Relaxed crystal structures

TiMnFe4Si2 (R-3m), relaxed in r2SCAN:
{"group": "R-3m", "cell": {"a": 3.961, "c": 19.404}, "sites": [["Mn", "3a", 0, 0, 0], ["Ti", "3b", 0, 0, 0.5], ["Si", "6c", 0, 0, 0.2515], ["Fe", "6c", 0, 0, 0.1239], ["Fe", "6c", 0, 0, 0.3748]]}

MnFe3NiAl3 (R-3m), relaxed in r2SCAN:
{"group": "R-3m", "cell": {"a": 8.184, "c": 5.032}, "sites": [["Ni", "3a", 0, 0, 0], ["Mn", "3b", 0, 0, 0.5], ["Fe", "9e", 0.5, 0, 0], ["Al", "9d", 0.5, 0, 0.5]]}

Ti2MnFe3Ge2 (P-4m2), relaxed in r2SCAN:
{"group": "P-4m2", "cell": {"a": 4.08, "c": 5.742}, "sites": [["Mn", "1a", 0, 0, 0], ["Fe", "1b", 0.5, 0.5, 0], ["Fe", "1c", 0.5, 0.5, 0.5], ["Fe", "1d", 0, 0, 0.5], ["Ti", "2g", 0, 0.5, 0.2513], ["Ge", "2g", 0, 0.5, 0.7501]]}

Ti2MnFe3Si2 (R3m), relaxed in r2SCAN:
{"group": "R3m", "cell": {"a": 4.013, "c": 19.597}, "sites": [["Mn", "3a", 0, 0, 0], ["Ti", "3a", 0, 0, 0.1254], ["Fe", "3a", 0, 0, 0.2509], ["Si", "3a", 0, 0, 0.3756], ["Fe", "3a", 0, 0, 0.5002], ["Ti", "3a", 0, 0, 0.6249], ["Fe", "3a", 0, 0, 0.7503], ["Si", "3a", 0, 0, 0.875]]}

MnFe4NiAl4 (R3m), relaxed in r2SCAN:
{"group": "R3m", "cell": {"a": 4.099, "c": 25.383}, "sites": [["Fe", "3a", 0, 0, 0], ["Ni", "3a", 0, 0, 0.0983], ["Al", "3a", 0, 0, 0.1937], ["Fe", "3a", 0, 0, 0.2991], ["Al", "3a", 0, 0, 0.4001], ["Fe", "3a", 0, 0, 0.5007], ["Al", "3a", 0, 0, 0.6022], ["Fe", "3a", 0, 0, 0.698], ["Al", "3a", 0, 0, 0.7969], ["Mn", "3a", 0, 0, 0.8997]]}
